Relaxed point defects in LiTlZn4Mg2S8 (P-4)

Each is one defect in a periodic cell, named by the atoms that it adds and removes. Nearby atoms may have rearranged, and its site needn't be the most stable one. Unless it was free, the lattice is the bulk crystal's, which may come from another functional.

One S vacancy (Li4Mg8S31Tl4Zn16, charge +2), loosely relaxed in r2SCAN+rVV10:
63
Lattice="11.0154 0 0 0 11.0154 0 0 0 11.0793" pbc="T T T"
Li 5.532 5.537 0.036
Li 11.014 5.535 0.016
Li 5.533 11.004 0.031
S 9.613 4.276 1.439
S 6.861 1.254 1.495
S 4.128 4.225 1.528
S 1.336 6.772 1.504
S 6.862 6.808 1.48
S 4.114 9.757 1.465
S 9.681 9.768 1.503
Zn 8.217 5.539 2.848
Mg 5.522 8.273 2.838
Mg 5.538 2.729 2.858
Zn 2.725 5.552 2.871
Mg 10.993 8.251 2.853
Zn 8.243 10.992 2.851
Mg 10.648 3.115 3.201
Zn 3.053 10.669 3.211
S 9.588 1.291 4.243
S 6.927 4.166 4.226
S 4.101 6.844 4.214
S 9.589 6.827 4.222
S 6.927 9.673 4.229
S 4.104 1.342 4.26
S 1.447 4.189 4.265
S 1.37 9.664 4.273
Zn 8.245 2.745 5.543
Zn 5.522 5.511 5.529
Zn 2.769 8.233 5.544
Zn 8.258 8.248 5.536
Zn 11.005 0.012 5.599
Zn 2.754 2.748 5.574
Zn 11.011 5.545 5.559
Zn 5.553 10.994 5.561
S 6.879 1.396 6.836
S 4.182 4.088 6.839
S 9.677 4.093 6.825
S 6.843 6.918 6.837
S 1.315 6.964 6.83
S 4.185 9.582 6.83
S 9.666 9.594 6.845
S 1.344 1.423 6.854
Zn 5.567 2.748 8.142
Mg 2.755 5.569 8.136
Zn 11.01 2.761 8.173
Mg 8.243 5.502 8.218
Zn 5.53 8.253 8.206
Zn 10.997 8.276 8.216
Mg 2.741 10.975 8.184
Mg 8.269 11 8.243
S 4.312 1.284 9.524
S 1.251 4.213 9.545
S 9.773 1.383 9.577
S 6.728 4.153 9.586
S 4.263 6.823 9.568
S 9.767 6.841 9.565
S 1.286 9.653 9.595
S 6.763 9.659 9.598
Tl 3.125 3.093 10.681
Li 10.876 10.886 10.947
Tl 8.218 2.728 11.047
Tl 2.743 8.182 11.047
Tl 8.291 8.255 11.053

One S vacancy (Li4Mg8S31Tl4Zn16, charge -2), loosely relaxed in r2SCAN+rVV10:
63
Lattice="11.0154 0 0 0 11.0154 0 0 0 11.0793" pbc="T T T"
Tl 8.184 2.819 0.205
Tl 2.721 8.256 0.242
Tl 2.198 2.307 0.428
S 4.074 4.131 1.428
S 6.88 6.768 1.449
S 9.854 4.454 1.509
S 9.709 9.76 1.475
S 6.696 1.077 1.571
S 1.145 6.516 1.594
S 4.409 9.96 1.575
Mg 5.475 2.762 2.782
Zn 2.79 5.433 2.788
Zn 8.323 5.558 2.839
Mg 0.009 8.201 2.816
Mg 5.591 8.288 2.829
Zn 8.231 10.978 2.828
Mg 10.947 2.964 2.947
Zn 3.132 10.764 3.186
S 9.625 1.344 4.141
S 4.107 6.86 4.148
S 6.954 4.173 4.155
S 1.425 9.677 4.193
S 4.117 1.415 4.33
S 1.478 4.158 4.297
S 9.601 6.885 4.281
S 6.966 9.671 4.285
Zn 0.015 0.037 5.517
Zn 8.253 2.763 5.509
Zn 0.026 5.528 5.542
Zn 5.523 5.513 5.469
Zn 2.793 8.222 5.531
Zn 5.571 0.023 5.574
Zn 2.749 2.772 5.649
Zn 8.276 8.271 5.584
S 1.321 1.407 6.83
S 4.204 4.137 6.808
S 9.687 4.089 6.788
S 1.374 6.925 6.834
S 6.84 6.924 6.797
S 4.181 9.614 6.8
S 9.695 9.646 6.804
S 6.854 1.467 6.855
Mg 2.78 0.028 8.233
Mg 8.304 0.061 8.216
Zn 0.015 2.787 8.241
Mg 8.235 5.484 8.173
Zn 5.491 8.236 8.195
Zn 0.049 8.327 8.17
Zn 5.438 2.787 8.293
Mg 2.799 5.493 8.277
S 1.336 4.098 9.547
S 6.748 4.211 9.513
S 4.268 6.885 9.538
S 9.747 6.89 9.473
S 1.266 9.701 9.5
S 6.798 9.676 9.519
S 4.113 1.446 9.604
S 9.736 1.411 9.553
Li 5.493 0.105 10.899
Li 0.059 5.508 10.869
Li 10.924 10.96 10.879
Li 5.412 5.449 11.023
Tl 8.277 8.256 11.016

One S vacancy (Li4Mg8S31Tl4Zn16, charge -1, atomic moments summing to 0.7 μB), loosely relaxed in r2SCAN+rVV10:
63
Lattice="11.0154 0 0 0 11.0154 0 0 0 11.0793" pbc="T T T"
Tl 8.221 2.766 0.002
Tl 2.744 8.206 0.015
Tl 2.2 2.308 0.45
S 4.06 4.134 1.431
S 6.817 1.217 1.521
S 9.715 4.326 1.46
S 1.276 6.669 1.55
S 6.869 6.777 1.456
S 4.259 9.835 1.51
S 9.705 9.778 1.482
Zn 8.254 0 2.832
Mg 5.485 2.795 2.785
Zn 2.813 5.46 2.798
Zn 8.282 5.532 2.835
Mg 0.01 8.233 2.826
Mg 5.561 8.28 2.832
Mg 10.934 2.937 2.93
Zn 3.088 10.75 3.16
S 9.629 1.349 4.182
S 6.94 4.178 4.19
S 4.111 6.858 4.186
S 9.606 6.859 4.235
S 1.41 9.681 4.23
S 6.951 9.696 4.244
S 4.125 1.39 4.279
S 1.458 4.176 4.256
Zn 0.016 0.043 5.549
Zn 8.251 2.768 5.529
Zn 0.02 5.527 5.543
Zn 5.522 5.517 5.504
Zn 2.787 8.227 5.546
Zn 8.279 8.271 5.532
Zn 5.564 0.023 5.575
Zn 2.752 2.77 5.593
S 1.34 1.43 6.835
S 4.194 4.112 6.814
S 9.688 4.095 6.811
S 1.367 6.921 6.849
S 6.86 6.942 6.804
S 4.181 9.619 6.821
S 9.686 9.625 6.807
S 6.845 1.462 6.871
Mg 8.282 0.028 8.21
Mg 2.798 0.055 8.241
Zn 0.043 2.817 8.237
Mg 8.257 5.51 8.188
Zn 0.029 8.307 8.182
Zn 5.523 8.267 8.192
Zn 5.421 2.76 8.299
Mg 2.77 5.456 8.269
S 9.774 1.37 9.539
S 6.755 4.205 9.536
S 4.317 6.831 9.509
S 9.763 6.884 9.523
S 1.257 9.718 9.516
S 1.316 4.111 9.599
S 6.782 9.692 9.565
S 4.12 1.441 9.652
Li 5.484 0.102 10.99
Li 0.049 5.508 10.971
Tl 8.279 8.265 11.033
Li 10.974 10.992 10.963
Li 5.426 5.437 11.075

One Li vacancy (Li3Mg8S32Tl4Zn16, charge -1), relaxed in r2SCAN+rVV10:
63
Lattice="11.0154 0 0 0 11.0154 0 0 0 11.0793" pbc="T T T"
Li 5.503 0.003 0.005
Tl 2.689 2.67 0.027
Li 5.505 5.509 0.013
Li 11.011 5.511 0.009
Tl 8.345 8.324 0.026
S 1.287 1.198 1.464
S 6.863 1.278 1.496
S 4.123 4.226 1.481
S 9.658 4.221 1.495
S 1.346 6.8 1.498
S 6.882 6.797 1.483
S 4.14 9.744 1.492
S 9.714 9.829 1.462
Zn 2.727 0.028 2.83
Mg 0.018 2.725 2.836
Mg 5.508 2.769 2.84
Zn 2.742 5.51 2.842
Zn 8.262 5.505 2.842
Mg 5.506 8.265 2.839
Mg 10.998 8.312 2.832
Zn 8.271 10.984 2.833
S 4.098 1.335 4.222
S 9.59 1.33 4.23
S 1.412 4.173 4.231
S 6.924 4.18 4.234
S 4.092 6.839 4.224
S 9.606 6.846 4.217
S 1.424 9.687 4.242
S 6.916 9.68 4.237
Zn 0 0.004 5.536
Zn 5.505 0.002 5.546
Zn 2.76 2.752 5.527
Zn 8.267 2.753 5.533
Zn 0.002 5.514 5.538
Zn 5.508 5.511 5.538
Zn 2.757 8.26 5.534
Zn 8.266 8.258 5.527
S 1.337 1.43 6.832
S 6.85 1.42 6.849
S 4.174 4.092 6.844
S 9.674 4.099 6.845
S 1.341 6.929 6.85
S 6.843 6.929 6.843
S 9.68 9.593 6.833
S 4.162 9.602 6.855
Mg 8.292 0.013 8.236
Zn 10.989 2.735 8.23
Zn 5.509 2.753 8.227
Mg 2.751 5.502 8.234
Mg 8.247 5.505 8.236
Zn 0.031 8.295 8.238
Zn 5.512 8.267 8.226
Mg 2.703 10.995 8.242
S 4.229 1.34 9.567
S 9.839 1.276 9.597
S 1.263 4.148 9.588
S 6.784 4.133 9.607
S 4.236 6.868 9.586
S 9.754 6.859 9.568
S 1.176 9.736 9.634
S 6.786 9.667 9.585
Tl 8.347 2.663 11.028
Tl 2.69 8.323 11.025

One Mg vacancy (Li4Mg7S32Tl4Zn16, charge -2), loosely relaxed in r2SCAN+rVV10:
63
Lattice="11.0154 0 0 0 11.0154 0 0 0 11.0793" pbc="T T T"
Li 10.991 5.472 0.041
Tl 8.284 8.238 0.004
Tl 2.754 8.255 0.003
Li 0.02 0.055 0.065
Tl 2.653 2.639 0.109
Tl 8.377 2.833 0.105
S 6.866 1.274 1.488
S 4.142 4.239 1.481
S 1.362 6.788 1.505
S 6.845 6.781 1.499
S 9.641 9.741 1.505
S 4.136 9.77 1.498
S 1.235 1.343 1.622
S 9.738 4.217 1.576
Zn 2.675 0.056 2.823
Mg 5.505 2.762 2.845
Zn 8.303 5.462 2.814
Zn 8.29 0.066 2.916
Zn 2.714 5.434 2.911
Mg -0.001 8.269 2.869
Mg 5.498 8.281 2.853
S 9.673 1.383 4.143
S 4.089 1.333 4.226
S 1.356 4.123 4.167
S 6.927 4.174 4.233
S 4.096 6.842 4.223
S 9.596 6.84 4.234
S 6.919 9.682 4.238
S 1.416 9.68 4.252
Zn 8.342 2.701 5.448
Zn 5.507 0.017 5.532
Zn 10.962 0.064 5.478
Zn 2.689 2.802 5.459
Zn 0.053 5.445 5.475
Zn 5.509 5.496 5.528
Zn 2.752 8.251 5.529
Zn 8.276 8.265 5.528
S 1.337 1.419 6.831
S 6.855 1.431 6.827
S 4.17 4.083 6.83
S 9.683 4.085 6.83
S 1.339 6.918 6.843
S 6.851 6.924 6.839
S 4.168 9.601 6.844
S 9.679 9.609 6.845
Mg 2.743 0.018 8.215
Mg 8.256 0.018 8.219
Zn 0.004 2.753 8.21
Zn 5.513 2.756 8.213
Mg 2.743 5.476 8.216
Mg 8.26 5.477 8.208
Zn 0.008 8.267 8.199
Zn 5.514 8.263 8.203
S 4.229 1.363 9.573
S 9.742 1.354 9.581
S 1.277 4.137 9.596
S 6.793 4.136 9.589
S 9.762 6.844 9.561
S 4.241 6.856 9.561
S 1.255 9.675 9.594
S 6.776 9.655 9.585
Li 5.505 0.024 11.076
Li 5.503 5.488 11.072

One Mg vacancy (Li4Mg7S32Tl4Zn16, charge -1, atomic moments summing to 0.7 μB), relaxed in r2SCAN+rVV10:
63
Lattice="11.0154 0 0 0 11.0154 0 0 0 11.0793" pbc="T T T"
Li 10.988 5.45 0.049
Li 0.047 0.087 0.09
Tl 2.663 2.634 0.081
Tl 8.369 2.83 0.081
S 6.867 1.28 1.478
S 4.147 4.226 1.466
S 1.349 6.783 1.493
S 6.852 6.786 1.493
S 9.658 9.749 1.498
S 4.122 9.771 1.494
S 9.728 4.18 1.615
S 1.245 1.424 1.684
Zn 2.677 0.058 2.82
Mg 5.509 2.761 2.843
Zn 2.73 5.447 2.841
Zn 8.286 5.465 2.816
Mg 5.495 8.283 2.842
Zn 8.288 0.062 2.866
Mg 11.013 8.267 2.866
S 4.1 1.322 4.221
S 9.63 1.375 4.191
S 1.414 4.145 4.214
S 6.919 4.179 4.232
S 4.078 6.826 4.212
S 9.59 6.838 4.226
S 1.417 9.68 4.242
S 6.935 9.693 4.226
Zn 5.512 0.006 5.532
Zn 10.993 0.051 5.486
Zn 2.728 2.747 5.49
Zn 8.304 2.735 5.483
Zn 0.01 5.459 5.487
Zn 5.505 5.501 5.527
Zn 2.749 8.252 5.524
Zn 8.274 8.265 5.524
S 1.334 1.415 6.839
S 6.85 1.424 6.831
S 4.166 4.082 6.827
S 9.681 4.087 6.837
S 1.333 6.91 6.829
S 6.846 6.928 6.831
S 4.17 9.592 6.835
S 9.681 9.613 6.834
Mg 2.743 -0.001 8.214
Mg 8.264 0.018 8.226
Zn 0.003 2.754 8.218
Zn 5.511 2.752 8.218
Mg 2.737 5.476 8.221
Mg 8.256 5.49 8.211
Zn 0.006 8.267 8.2
Zn 5.515 8.262 8.204
S 4.229 1.353 9.569
S 9.755 1.353 9.589
S 1.271 4.135 9.601
S 6.791 4.138 9.586
S 9.766 6.843 9.568
S 4.241 6.854 9.557
S 1.247 9.676 9.6
S 6.776 9.658 9.582
Li 5.503 0.017 11.074
Li 5.507 5.494 11.067
Tl 8.286 8.248 11.075
Tl 2.756 8.252 11.071

One Zn vacancy (Li4Mg8S32Tl4Zn15, charge -2), relaxed in r2SCAN+rVV10:
63
Lattice="11.0154 0 0 0 11.0154 0 0 0 11.0793" pbc="T T T"
Li 0.014 0.012 0.004
Li 5.492 0.021 0.022
Tl 8.271 2.731 0.018
Li 0.015 5.489 0.008
Li 5.493 5.498 0.004
S 1.359 1.271 1.509
S 6.83 1.298 1.531
S 9.675 4.227 1.511
S 4.136 4.252 1.507
S 1.355 6.796 1.48
S 6.858 6.781 1.494
S 4.135 9.743 1.489
S 9.643 9.763 1.489
Mg 0.004 8.273 2.849
Zn 2.797 0.038 2.926
Zn 8.241 0.016 2.873
Mg 5.424 2.745 2.946
Mg 0.071 2.795 2.93
Zn 2.692 5.48 2.917
Zn 8.265 5.494 2.863
Mg 5.499 8.28 2.86
S 9.604 1.325 4.223
S 6.929 4.186 4.235
S 4.108 6.85 4.227
S 9.59 6.859 4.218
S 1.401 9.67 4.236
S 6.931 9.672 4.243
S 4.064 1.332 4.281
S 1.433 4.189 4.273
Zn 5.476 0.036 5.488
Zn 8.271 2.752 5.53
Zn 0.029 5.484 5.477
Zn 2.76 8.26 5.531
Zn 8.269 8.26 5.534
Zn 0.028 0.026 5.599
Zn 5.487 5.484 5.6
S 1.332 1.43 6.802
S 6.863 1.409 6.844
S 4.196 4.069 6.801
S 9.675 4.1 6.842
S 1.336 6.927 6.843
S 6.867 6.94 6.849
S 4.179 9.594 6.85
S 9.667 9.585 6.852
Mg 2.72 0.063 8.147
Mg 2.782 5.425 8.134
Mg 8.257 -0.001 8.223
Zn 0.042 2.699 8.151
Zn 5.488 2.807 8.155
Mg 8.256 5.489 8.219
Zn 0.024 8.268 8.205
Zn 5.499 8.254 8.205
S 4.236 6.825 9.548
S 4.26 1.349 9.559
S 9.747 1.346 9.584
S 1.266 4.142 9.572
S 6.786 4.146 9.608
S 9.767 6.847 9.575
S 1.282 9.678 9.573
S 6.761 9.661 9.602
Tl 2.774 8.248 11.044
Tl 2.77 2.74 11.069
Tl 8.275 8.246 11.065

One Tl vacancy (Li4Mg8S32Tl3Zn16, charge -3), relaxed in r2SCAN+rVV10:
63
Lattice="11.0154 0 0 0 11.0154 0 0 0 11.0793" pbc="T T T"
Li 0.08 0.088 0.036
Li 5.38 0.118 0.001
Li 5.428 5.423 0.039
S 1.452 1.309 1.413
S 4.066 4.187 1.411
S 6.857 1.289 1.523
S 9.667 4.215 1.512
S 1.351 6.798 1.52
S 6.865 6.767 1.477
S 4.153 9.717 1.525
S 9.656 9.764 1.473
Zn 2.652 0.061 2.789
Mg 0.136 2.679 2.759
Mg 5.384 2.834 2.766
Zn 2.854 5.428 2.784
Zn 8.255 5.48 2.841
Mg 0.007 8.294 2.844
Zn 8.267 0.017 2.851
Mg 5.509 8.238 2.855
S 4.091 1.318 4.22
S 9.626 1.341 4.208
S 1.422 4.183 4.231
S 6.904 4.168 4.217
S 9.601 6.844 4.216
S 6.928 9.676 4.235
S 4.094 6.852 4.252
S 1.414 9.665 4.261
Zn 0.009 0.006 5.541
Zn 5.492 0.018 5.539
Zn 2.76 2.75 5.529
Zn 8.264 2.749 5.493
Zn 0.019 5.492 5.534
Zn 5.503 5.503 5.541
Zn 8.271 8.257 5.533
Zn 2.762 8.261 5.556
S 1.325 1.415 6.835
S 6.852 1.434 6.815
S 4.187 4.093 6.835
S 9.665 4.083 6.806
S 1.361 6.901 6.851
S 6.856 6.94 6.86
S 4.145 9.634 6.859
S 9.668 9.592 6.862
Mg 8.215 0.01 8.22
Mg 8.292 5.492 8.218
Zn 0.035 8.243 8.214
Zn 5.483 8.294 8.214
Mg 2.808 0.13 8.32
Zn 5.436 2.672 8.282
Zn 0.074 2.842 8.264
Mg 2.691 5.381 8.304
S 9.735 1.334 9.539
S 4.245 6.85 9.545
S 4.182 1.461 9.649
S 1.315 4.06 9.637
S 6.801 4.163 9.565
S 9.787 6.835 9.59
S 1.276 9.659 9.569
S 6.728 9.694 9.617
Tl 8.267 8.257 11.043
Tl 8.273 2.737 11.061
Li 0.103 5.406 11.058
Tl 2.767 8.244 11.075

One Tl vacancy (Li4Mg8S32Tl3Zn16, charge -2, atomic moments summing to 0.6 μB), relaxed in r2SCAN+rVV10:
63
Lattice="11.0154 0 0 0 11.0154 0 0 0 11.0793" pbc="T T T"
Li 0.125 0.126 0.011
Li 5.388 5.379 0.016
S 6.855 1.284 1.501
S 1.493 1.376 1.464
S 4.008 4.128 1.459
S 9.665 4.223 1.498
S 1.358 6.787 1.508
S 6.838 6.752 1.466
S 4.146 9.736 1.508
S 9.682 9.781 1.461
Zn 8.265 0.015 2.839
Zn 2.698 0.056 2.823
Mg 0.094 2.727 2.805
Mg 5.414 2.788 2.8
Zn 2.808 5.444 2.826
Zn 8.254 5.485 2.835
Mg 0.009 8.282 2.836
Mg 5.504 8.255 2.843
S 4.104 1.309 4.246
S 9.612 1.342 4.208
S 6.913 4.164 4.21
S 9.598 6.844 4.208
S 4.093 6.852 4.235
S 1.419 9.67 4.242
S 6.933 9.677 4.224
S 1.411 4.191 4.257
Zn 0 -0.001 5.529
Zn 2.761 2.749 5.533
Zn 8.263 2.75 5.515
Zn 0.003 5.508 5.547
Zn 5.514 5.509 5.527
Zn 8.271 8.256 5.527
Zn 2.761 8.262 5.554
Zn 5.511 11.014 5.552
S 1.322 1.407 6.817
S 6.852 1.425 6.835
S 4.195 4.098 6.813
S 9.672 4.084 6.831
S 1.355 6.909 6.86
S 6.857 6.936 6.85
S 4.156 9.62 6.866
S 9.672 9.589 6.852
Zn 0.078 2.81 8.248
Mg 8.277 5.497 8.226
Zn 0.026 8.255 8.222
Zn 5.497 8.276 8.22
Mg 8.232 11.013 8.225
Mg 2.799 0.115 8.291
Zn 5.431 2.684 8.26
Mg 2.718 5.394 8.272
S 9.749 1.337 9.545
S 4.108 1.526 9.639
S 1.365 4.02 9.623
S 6.787 4.151 9.568
S 4.245 6.84 9.553
S 9.785 6.836 9.595
S 1.282 9.667 9.574
S 6.732 9.691 9.619
Li 5.358 0.145 11.055
Tl 8.275 2.738 11.052
Li 0.119 5.391 11.057
Tl 2.769 8.245 11.067
Tl 8.267 8.257 11.058

One interstitial S atom (Li4Mg8S33Tl4Zn16, charge -2), loosely relaxed in r2SCAN+rVV10:
65
Lattice="11.0154 0 0 0 11.0154 0 0 0 11.0793" pbc="T T T"
Li 10.922 5.588 0.001
Tl 8.187 8.308 0.177
Li 5.631 10.869 0.182
Tl 2.166 3.12 0.633
S 6.956 1.268 1.526
S 9.703 4.195 1.548
S 6.768 6.618 1.506
S 1.383 6.749 1.518
S 9.767 9.799 1.523
S 4.407 4.444 1.633
S 4.126 9.62 1.585
S 0.967 0.865 1.82
Mg 5.533 2.756 2.834
Zn 2.865 5.544 2.907
Zn 8.24 5.452 2.851
Mg 5.527 8.157 2.879
Mg 0.058 8.275 2.862
Zn 2.69 10.911 2.925
Zn 8.341 10.998 2.885
Mg 10.978 2.67 2.983
S 4.1 1.293 4.184
S 1.46 4.16 4.218
S 9.607 6.824 4.179
S 6.938 9.642 4.202
S 6.943 4.142 4.267
S 4.076 6.925 4.34
S 9.547 1.296 4.355
S 1.426 9.578 4.372
Zn 2.779 2.711 5.53
Zn 0.031 5.499 5.5
Zn 5.555 5.565 5.478
Zn 8.281 8.233 5.508
Zn 5.494 10.969 5.508
Zn 8.241 2.748 5.563
Zn 0 10.968 5.571
Zn 2.757 8.267 5.713
S 4.226 4.144 6.707
S 6.883 1.332 6.811
S 1.334 1.378 6.819
S 9.659 4.105 6.768
S 6.874 6.932 6.842
S 9.68 9.529 6.845
S 1.348 6.845 6.871
S 4.169 9.675 6.931
Zn 0.004 2.775 8.134
Zn 5.744 2.853 8.051
Mg 2.736 5.335 8.248
Mg 8.351 5.543 8.213
Zn 10.996 8.151 8.22
Zn 5.521 8.269 8.209
Mg 8.266 10.932 8.226
Mg 2.806 0.124 8.395
S 3.826 2.306 9.047
S 9.799 1.287 9.507
S 0.969 4.321 9.451
S 4.251 6.804 9.511
S 1.265 9.566 9.511
S 6.932 4.13 9.559
S 9.666 6.928 9.625
S 6.721 9.691 9.564
S 3.713 0.884 10.585
Li 5.523 5.432 10.96
Tl 2.766 8.21 11.032
Li 0.062 10.953 10.992
Tl 8.399 2.693 11.068

One interstitial S atom (Li4Mg8S33Tl4Zn16, charge -1, atomic moments summing to 0.7 μB), loosely relaxed in r2SCAN+rVV10:
65
Lattice="11.0154 0 0 0 11.0154 0 0 0 11.0793" pbc="T T T"
Tl 8.384 2.708 0.004
Li 10.948 5.57 0.041
Tl 8.235 8.243 0.041
Li 0.023 10.94 -0.001
Li 5.655 10.875 0.189
Tl 2.28 2.957 0.473
S 6.93 1.291 1.53
S 6.829 6.707 1.502
S 1.369 6.768 1.515
S 9.663 9.723 1.514
S 9.7 4.217 1.55
S 4.259 4.34 1.601
S 4.111 9.662 1.57
S 1.051 1.015 1.8
Mg 5.514 2.752 2.864
Zn 8.261 5.489 2.861
Zn 2.807 5.55 2.91
Mg 5.525 8.216 2.87
Mg 0.025 8.262 2.87
Zn 2.7 10.93 2.943
Zn 8.283 10.989 2.878
Mg 10.944 2.72 3.018
S 4.097 1.293 4.22
S 1.443 4.173 4.241
S 6.947 4.163 4.241
S 9.613 6.824 4.224
S 6.922 9.656 4.236
S 9.536 1.277 4.319
S 4.082 6.92 4.285
S 1.41 9.59 4.347
Zn 2.775 2.722 5.538
Zn 8.259 2.753 5.54
Zn 0.032 5.504 5.543
Zn 5.563 5.591 5.456
Zn 8.275 8.244 5.523
Zn 5.492 10.981 5.547
Zn 10.996 10.968 5.563
Zn 2.758 8.251 5.676
S 4.241 4.168 6.684
S 6.918 1.343 6.813
S 1.303 1.386 6.807
S 9.668 4.09 6.807
S 1.376 6.838 6.901
S 6.864 6.94 6.85
S 9.681 9.531 6.859
S 4.16 9.647 6.931
Zn 5.801 2.904 8.016
Zn 11.012 2.75 8.172
Mg 8.311 5.527 8.204
Zn 0.002 8.172 8.21
Zn 5.503 8.254 8.223
Mg 8.285 10.948 8.24
Mg 2.752 0.083 8.335
Mg 2.783 5.324 8.269
S 3.864 2.249 8.894
S 1.042 4.257 9.539
S 1.229 9.585 9.549
S 9.801 1.288 9.559
S 6.901 4.153 9.597
S 4.26 6.803 9.557
S 9.72 6.864 9.602
S 6.752 9.661 9.59
S 3.76 0.878 10.481
Li 5.515 5.446 11.044
Tl 2.76 8.227 11.034

One interstitial Mg atom (Li4Mg9S32Tl4Zn16, charge +2), loosely relaxed in r2SCAN+rVV10:
65
Lattice="11.0154 0 0 0 11.0154 0 0 0 11.0793" pbc="T T T"
Li 5.522 5.503 0.003
Li 11.002 5.53 0.019
Li 5.541 10.988 0.011
Li 11.009 11 0.004
S 6.932 1.22 1.445
S 9.604 4.282 1.444
S 1.369 1.349 1.526
S 4.138 4.145 1.522
S 1.364 6.786 1.467
S 6.844 6.784 1.473
S 4.16 9.734 1.459
S 9.684 9.724 1.472
Mg 2.757 2.745 2.842
Zn 8.24 5.549 2.837
Mg 0.003 8.257 2.841
Mg 5.524 8.269 2.838
Zn 8.291 10.958 2.837
Mg 5.766 2.724 2.855
Mg 10.773 2.792 2.865
Zn 2.76 5.674 2.864
Zn 2.751 10.83 2.855
S 4.117 1.344 4.214
S 1.412 4.148 4.231
S 4.13 6.846 4.244
S 9.605 6.841 4.206
S 6.941 9.665 4.216
S 9.573 1.286 4.254
S 6.974 4.204 4.264
S 1.404 9.66 4.256
Zn 8.278 2.743 5.543
Zn 2.769 8.248 5.53
Zn 8.278 8.251 5.53
Zn 5.54 5.513 5.552
Zn 10.939 5.577 5.597
Zn 5.606 10.932 5.597
Zn 11.008 10.996 5.552
Zn 2.777 2.74 5.725
S 6.866 1.408 6.832
S 9.681 4.084 6.835
S 1.34 6.935 6.823
S 6.864 6.925 6.835
S 4.191 9.573 6.82
S 9.685 9.583 6.838
S 1.333 1.395 6.866
S 4.198 4.106 6.871
Zn 5.554 2.743 8.189
Zn 10.998 2.753 8.191
Mg 2.757 5.549 8.198
Mg 8.251 5.501 8.223
Zn 5.542 8.249 8.206
Zn 11.011 8.26 8.21
Mg 2.752 10.944 8.19
Mg 8.278 10.992 8.221
S 4.311 1.264 9.518
S 9.795 1.33 9.561
S 6.754 4.143 9.583
S 1.224 4.206 9.551
S 4.276 6.833 9.568
S 9.774 6.832 9.56
S 1.26 9.661 9.59
S 6.777 9.656 9.578
Tl 2.774 2.724 10.756
Tl 8.288 2.735 11.001
Tl 2.777 8.24 11.013
Tl 8.281 8.236 11.042

One interstitial Mg atom (Li4Mg9S32Tl4Zn16, charge +1, atomic moments summing to 0.7 μB), relaxed in r2SCAN+rVV10:
65
Lattice="11.0154 0 0 0 11.0154 0 0 0 11.0793" pbc="T T T"
Li 0.009 0.01 0.008
Li -0.001 5.516 0.009
Li 5.509 5.483 0.01
Li 5.525 10.999 0.011
S 6.925 1.232 1.461
S 9.616 4.265 1.46
S 1.38 6.775 1.482
S 6.845 6.783 1.467
S 4.142 9.737 1.478
S 9.688 9.726 1.464
S 1.271 1.255 1.668
S 4.249 4.236 1.668
Mg 2.76 2.746 2.742
Zn 8.245 5.548 2.828
Mg 0.009 8.256 2.83
Mg 5.519 8.266 2.832
Zn 8.291 10.954 2.829
Mg 5.772 2.744 2.898
Mg 10.772 2.759 2.902
Zn 2.814 5.677 2.882
Zn 2.704 10.826 2.879
S 4.102 1.345 4.205
S 1.425 4.147 4.216
S 9.607 6.847 4.198
S 6.939 9.658 4.209
S 9.546 1.268 4.277
S 7 4.223 4.283
S 4.141 6.879 4.278
S 1.387 9.628 4.285
Zn 8.278 2.747 5.543
Zn 2.764 8.25 5.547
Zn 8.278 8.251 5.53
Zn 5.545 5.519 5.557
Zn 10.953 5.568 5.578
Zn 5.591 10.941 5.58
Zn 11.001 10.989 5.558
Zn 2.773 2.743 5.699
S 6.878 1.404 6.803
S 9.668 4.094 6.81
S 1.328 6.944 6.814
S 4.197 9.565 6.811
S 1.327 1.392 6.853
S 4.207 4.103 6.858
S 6.872 6.932 6.85
S 9.673 9.58 6.854
Zn 5.555 2.718 8.179
Zn 11 2.776 8.174
Mg 2.747 5.544 8.177
Mg 8.265 5.5 8.228
Zn 5.54 8.259 8.217
Zn 11.007 8.252 8.221
Mg 2.765 10.952 8.177
Mg 8.258 10.999 8.226
S 4.413 1.161 9.404
S 1.131 4.306 9.428
S 9.79 1.336 9.547
S 6.76 4.142 9.573
S 4.272 6.829 9.561
S 9.764 6.843 9.578
S 1.263 9.664 9.584
S 6.779 9.653 9.597
Tl 2.778 2.73 10.718
Tl 8.287 2.733 11.003
Tl 2.777 8.239 11.014
Tl 8.278 8.241 11.047

One interstitial Zn atom (Li4Mg8S32Tl4Zn17, charge +2), loosely relaxed in r2SCAN+rVV10:
65
Lattice="11.0154 0 0 0 11.0154 0 0 0 11.0793" pbc="T T T"
Li 5.495 5.495 0.034
Li 10.981 5.525 0.031
Li 5.523 10.985 0.022
Li 10.992 11.007 0.031
S 6.902 1.22 1.464
S 9.592 4.276 1.469
S 1.339 6.783 1.482
S 6.83 6.778 1.491
S 4.142 9.732 1.475
S 9.661 9.724 1.488
S 1.399 1.382 1.568
S 4.079 4.106 1.565
Mg 5.506 8.264 2.849
Zn 2.739 2.748 2.885
Mg 5.704 2.703 2.879
Mg 10.8 2.802 2.884
Zn 8.215 5.53 2.859
Zn 2.727 5.667 2.884
Mg 10.996 8.255 2.855
Zn 2.752 10.835 2.883
Zn 8.271 10.966 2.851
S 4.08 1.344 4.234
S 1.411 4.146 4.247
S 9.582 6.836 4.22
S 6.924 9.662 4.227
S 9.565 1.295 4.255
S 6.938 4.188 4.272
S 4.108 6.841 4.253
S 1.385 9.659 4.264
Zn 8.259 2.74 5.544
Zn 2.748 8.246 5.534
Zn 8.258 8.248 5.546
Zn 5.517 5.508 5.563
Zn 10.901 5.59 5.635
Zn 5.608 10.912 5.632
Zn 10.988 10.999 5.558
Zn 2.754 2.736 5.726
S 6.853 1.408 6.848
S 1.322 6.938 6.84
S 6.842 6.922 6.849
S 4.167 9.568 6.835
S 9.668 9.584 6.849
S 1.31 1.392 6.877
S 4.178 4.099 6.881
S 9.653 4.081 6.852
Zn 5.534 2.741 8.201
Zn 10.979 2.75 8.204
Mg 2.74 5.542 8.209
Mg 8.222 5.498 8.244
Zn 5.518 8.243 8.224
Zn 10.989 8.262 8.23
Mg 2.729 10.945 8.203
Mg 8.266 10.993 8.242
S 4.296 1.259 9.528
S 9.777 1.335 9.586
S 6.727 4.139 9.608
S 1.203 4.206 9.562
S 4.253 6.826 9.587
S 9.751 6.83 9.574
S 1.241 9.663 9.611
S 6.758 9.652 9.59
Tl 2.759 2.721 10.763
Tl 8.264 2.735 11.032
Tl 2.759 8.237 11.034
Tl 8.26 8.235 11.057
